Relaxed structures: CaSbO3

Shear strain was applied to CaSbO3 between [11-20] and [0001]. The strain is the decrease of the right angle between them, in hundredths of a radian. Indices refer to the conventional cell of the ordered crystal (R-3). Only the atoms relaxed in the strained cells.

CaSbO3 (R-3), relaxed in HSE06 (VASP):
{"group": "R-3", "cell": {"a": 5.803, "c": 14.014}, "sites": [["Ca", "6c", 0, 0, 0.228], ["O", "18f", 0.0366, 0.4139, 0.7513], ["Sb", "3a", 0, 0, 0], ["Sb", "3b", 0, 0, 0.5]]}

CaSbO3 (R-3), relaxed in LDA (Quantum ESPRESSO):
{"group": "R-3", "cell": {"a": 5.762, "c": 13.894}, "sites": [["Ca", "6c", 0, 0, 0.2252], ["O", "18f", 0.0369, 0.295, 0.0862], ["Sb", "3a", 0, 0, 0], ["Sb", "3b", 0, 0, 0.5]]}

CaSbO3 (R-3), relaxed in mBEEF (VASP):
{"group": "R-3", "cell": {"a": 5.84, "c": 14.032}, "sites": [["Ca", "6c", 0, 0, 0.2287], ["O", "18f", 0.0364, 0.417, 0.7512], ["Sb", "3a", 0, 0, 0], ["Sb", "3b", 0, 0, 0.5]]}

CaSbO3 (R-3), relaxed in LAK (VASP):
{"group": "R-3", "cell": {"a": 5.86, "c": 14.047}, "sites": [["Ca", "6c", 0, 0, 0.2285], ["O", "18f", 0.0395, 0.4139, 0.7515], ["Sb", "3a", 0, 0, 0], ["Sb", "3b", 0, 0, 0.5]]}

CaSbO3 (R-3), relaxed in vdW-DF2 (SIESTA):
{"group": "R-3", "cell": {"a": 6.016, "c": 14.627}, "sites": [["Ca", "6c", 0, 0, 0.2241], ["O", "18f", 0.0325, 0.2953, 0.0866], ["Sb", "3a", 0, 0, 0], ["Sb", "3b", 0, 0, 0.5]]}

CaSbO3 (R-3), +1.5% shear strain between [11-20] and [0001], relaxed in HSE06 (VASP):
{"group": "P-1", "cell": {"a": 5.714, "b": 5.749, "c": 5.784, "alpha": 60.42, "beta": 60.62, "gamma": 60.83}, "sites": [["Ca", "2i", 0.2285, 0.229, 0.2266], ["O", "2i", 0.1267, 0.7869, 0.338], ["O", "2i", 0.2142, 0.6643, 0.8701], ["O", "2i", 0.3382, 0.1293, 0.7908], ["Sb", "1a", 0, 0, 0], ["Sb", "1h", 0.5, 0.5, 0.5]]}

CaSbO3 (R-3), +1.5% shear strain between [11-20] and [0001], relaxed in PBEsol (VASP):
{"group": "P-1", "cell": {"a": 5.714, "b": 5.749, "c": 5.784, "alpha": 60.43, "beta": 60.64, "gamma": 60.84}, "sites": [["Ca", "2i", 0.2273, 0.2281, 0.2256], ["O", "2i", 0.125, 0.7876, 0.3421], ["O", "2i", 0.2135, 0.6604, 0.8715], ["O", "2i", 0.3423, 0.1276, 0.7918], ["Sb", "1a", 0, 0, 0], ["Sb", "1h", 0.5, 0.5, 0.5]]}

CaSbO3 (R-3), +1.5% shear strain between [11-20] and [0001], relaxed in r2SCAN (VASP):
{"group": "P-1", "cell": {"a": 5.703, "b": 5.739, "c": 5.774, "alpha": 60.73, "beta": 60.94, "gamma": 61.15}, "sites": [["Ca", "2i", 0.23, 0.2306, 0.2279], ["O", "2i", 0.1266, 0.787, 0.3385], ["O", "2i", 0.2143, 0.6641, 0.8698], ["O", "2i", 0.3385, 0.1295, 0.7915], ["Sb", "1a", 0, 0, 0], ["Sb", "1h", 0.5, 0.5, 0.5]]}

CaSbO3 (R-3), +1.5% shear strain between [11-20] and [0001], relaxed in vdW-DF2 (SIESTA):
{"group": "P-1", "cell": {"a": 5.951, "b": 5.987, "c": 6.017, "alpha": 119.76, "beta": 90.35, "gamma": 119.47}, "sites": [["Ca", "2i", 0.2244, 0.552, 0.7771], ["O", "2i", 0.1171, 0.8589, 0.6498], ["O", "2i", 0.2109, 0.4684, 0.1203], ["O", "2i", 0.35, 0.0862, 0.206], ["Sb", "1a", 0, 0, 0], ["Sb", "1f", 0.5, 0, 0.5]]}

CaSbO3 (R-3), +3% shear strain between [11-20] and [0001], relaxed in HSE06 (VASP):
{"group": "P-1", "cell": {"a": 5.678, "b": 5.749, "c": 5.803, "alpha": 119.5, "beta": 90.7, "gamma": 118.97}, "sites": [["Ca", "2i", 0.229, 0.5446, 0.7747], ["O", "2i", 0.1247, 0.8753, 0.6613], ["O", "2i", 0.2163, 0.4651, 0.1311], ["O", "2i", 0.3392, 0.0764, 0.2063], ["Sb", "1a", 0, 0, 0], ["Sb", "1f", 0.5, 0, 0.5]]}

CaSbO3 (R-3), +3% shear strain between [11-20] and [0001], relaxed in PBEsol (VASP):
{"group": "P-1", "cell": {"a": 5.678, "b": 5.749, "c": 5.804, "alpha": 119.51, "beta": 90.7, "gamma": 118.95}, "sites": [["Ca", "2i", 0.2277, 0.5465, 0.7757], ["O", "2i", 0.1229, 0.8705, 0.6572], ["O", "2i", 0.2156, 0.4679, 0.1299], ["O", "2i", 0.3433, 0.0771, 0.2053], ["Sb", "1a", 0, 0, 0], ["Sb", "1f", 0.5, 0, 0.5]]}

CaSbO3 (R-3), +3% shear strain between [11-20] and [0001], relaxed in r2SCAN (VASP):
{"group": "P-1", "cell": {"a": 5.668, "b": 5.739, "c": 5.81, "alpha": 60.52, "beta": 60.93, "gamma": 61.36}, "sites": [["Ca", "2i", 0.2311, 0.2318, 0.2262], ["O", "2i", 0.124, 0.7857, 0.3397], ["O", "2i", 0.2178, 0.666, 0.8681], ["O", "2i", 0.3391, 0.1306, 0.7959], ["Sb", "1a", 0, 0, 0], ["Sb", "1h", 0.5, 0.5, 0.5]]}

CaSbO3 (R-3), +3% shear strain between [11-20] and [0001], relaxed in vdW-DF2 (SIESTA):
{"group": "P-1", "cell": {"a": 5.914, "b": 5.988, "c": 6.017, "alpha": 119.35, "beta": 90.71, "gamma": 119.27}, "sites": [["Ca", "2i", 0.2249, 0.5522, 0.7782], ["O", "2i", 0.115, 0.8584, 0.6489], ["O", "2i", 0.2133, 0.4681, 0.1215], ["O", "2i", 0.3506, 0.0826, 0.2033], ["Sb", "1a", 0, 0, 0], ["Sb", "1f", 0.5, 0, 0.5]]}

CaSbO3 (R-3), +4.5% shear strain between [11-20] and [0001], relaxed in HSE06 (VASP):
{"group": "P-1", "cell": {"a": 5.643, "b": 5.75, "c": 5.803, "alpha": 119.1, "beta": 91.06, "gamma": 118.77}, "sites": [["Ca", "2i", 0.2299, 0.5449, 0.776], ["O", "2i", 0.1225, 0.8752, 0.6605], ["O", "2i", 0.2189, 0.4646, 0.1322], ["O", "2i", 0.34, 0.0723, 0.203], ["Sb", "1a", 0, 0, 0], ["Sb", "1f", 0.5, 0, 0.5]]}

CaSbO3 (R-3), +4.5% shear strain between [11-20] and [0001], relaxed in PBEsol (VASP):
{"group": "P-1", "cell": {"a": 5.643, "b": 5.75, "c": 5.805, "alpha": 119.11, "beta": 91.06, "gamma": 118.75}, "sites": [["Ca", "2i", 0.2284, 0.5467, 0.777], ["O", "2i", 0.1206, 0.8704, 0.6563], ["O", "2i", 0.2183, 0.4676, 0.1312], ["O", "2i", 0.3441, 0.073, 0.2018], ["Sb", "1a", 0, 0, 0], ["Sb", "1f", 0.5, 0, 0.5]]}

CaSbO3 (R-3), +4.5% shear strain between [11-20] and [0001], relaxed in r2SCAN (VASP):
{"group": "P-1", "cell": {"a": 5.633, "b": 5.74, "c": 5.821, "alpha": 119.26, "beta": 91.06, "gamma": 118.44}, "sites": [["Ca", "2i", 0.2322, 0.5423, 0.7751], ["O", "2i", 0.1218, 0.8745, 0.6596], ["O", "2i", 0.2206, 0.4655, 0.1331], ["O", "2i", 0.3399, 0.0694, 0.201], ["Sb", "1a", 0, 0, 0], ["Sb", "1f", 0.5, 0, 0.5]]}

CaSbO3 (R-3), +4.5% shear strain between [11-20] and [0001], relaxed in LDA (Quantum ESPRESSO):
{"group": "P-1", "cell": {"a": 5.597, "b": 5.703, "c": 5.763, "alpha": 119.14, "beta": 91.06, "gamma": 118.68}, "sites": [["Ca", "2i", 0.2265, 0.5498, 0.7784], ["O", "2i", 0.1166, 0.8647, 0.6534], ["O", "2i", 0.2158, 0.4667, 0.1273], ["O", "2i", 0.3468, 0.0745, 0.1995], ["Sb", "1a", 0, 0, 0], ["Sb", "1f", 0.5, 0, 0.5]]}

CaSbO3 (R-3), +4.5% shear strain between [11-20] and [0001], relaxed in mBEEF (VASP):
{"group": "P-1", "cell": {"a": 5.659, "b": 5.766, "c": 5.84, "alpha": 119.22, "beta": 91.06, "gamma": 118.52}, "sites": [["Ca", "2i", 0.2325, 0.5444, 0.7761], ["O", "2i", 0.1246, 0.877, 0.6627], ["O", "2i", 0.2224, 0.4646, 0.1355], ["O", "2i", 0.3356, 0.066, 0.2019], ["Sb", "1a", 0, 0, 0], ["Sb", "1f", 0.5, 0, 0.5]]}

CaSbO3 (R-3), +4.5% shear strain between [11-20] and [0001], relaxed in LAK (VASP):
{"group": "P-1", "cell": {"a": 5.67, "b": 5.778, "c": 5.86, "alpha": 119.26, "beta": 91.06, "gamma": 118.43}, "sites": [["Ca", "2i", 0.2308, 0.5452, 0.7757], ["O", "2i", 0.1192, 0.8703, 0.66], ["O", "2i", 0.217, 0.4617, 0.1285], ["O", "2i", 0.3396, 0.0707, 0.2001], ["Sb", "1a", 0, 0, 0], ["Sb", "1f", 0.5, 0, 0.5]]}

CaSbO3 (R-3), +4.5% shear strain between [11-20] and [0001], relaxed in vdW-DF2 (SIESTA):
{"group": "P-1", "cell": {"a": 5.877, "b": 5.988, "c": 6.017, "alpha": 118.95, "beta": 91.06, "gamma": 119.07}, "sites": [["Ca", "2i", 0.2254, 0.5523, 0.7793], ["O", "2i", 0.1128, 0.8581, 0.648], ["O", "2i", 0.2158, 0.4679, 0.1227], ["O", "2i", 0.3512, 0.0787, 0.2003], ["Sb", "1a", 0, 0, 0], ["Sb", "1f", 0.5, 0, 0.5]]}
